Relaxed crystal structures

CsNiF3 (R-3m), relaxed in r2SCAN+U:
{"group": "R-3m", "cell": {"a": 6.149, "c": 22.29}, "sites": [["Cs", "3a", 0, 0, 0], ["Cs", "6c", 0, 0, 0.2146], ["Ni", "3b", 0, 0, 0.5], ["Ni", "6c", 0, 0, 0.3793], ["F", "9e", 0.5, 0, 0], ["F", "18h", 0.1421, 0.8579, 0.5595]]}

Cs2NiPdF6 (Fm-3m), relaxed in r2SCAN+U:
{"group": "Fm-3m", "cell": {"a": 8.55}, "sites": [["Cs", "8c", 0.25, 0.25, 0.25], ["Ni", "4a", 0, 0, 0], ["Pd", "4b", 0.5, 0.5, 0.5], ["F", "24e", 0.2393, 0, 0]]}

Cs2AgNiF6 (P4/mmm), relaxed in r2SCAN+U:
{"group": "P4/mmm", "cell": {"a": 4.232, "c": 9.021}, "sites": [["Cs", "2h", 0.5, 0.5, 0.2378], ["Ni", "1a", 0, 0, 0], ["Ag", "1b", 0, 0, 0.5], ["F", "2f", 0, 0.5, 0], ["F", "2e", 0, 0.5, 0.5], ["F", "2g", 0, 0, 0.2195]]}

Cs2NiPdF6 (P4/mmm), relaxed in r2SCAN+U:
{"group": "P4/mmm", "cell": {"a": 4.293, "c": 17.038}, "sites": [["Cs", "1c", 0.5, 0.5, 0], ["Cs", "1d", 0.5, 0.5, 0.5], ["Cs", "2h", 0.5, 0.5, 0.2443], ["Ni", "2g", 0, 0, 0.1198], ["Pd", "2g", 0, 0, 0.3704], ["F", "1a", 0, 0, 0], ["F", "1b", 0, 0, 0.5], ["F", "2g", 0, 0, 0.2374], ["F", "4i", 0, 0.5, 0.1212], ["F", "4i", 0, 0.5, 0.372]]}
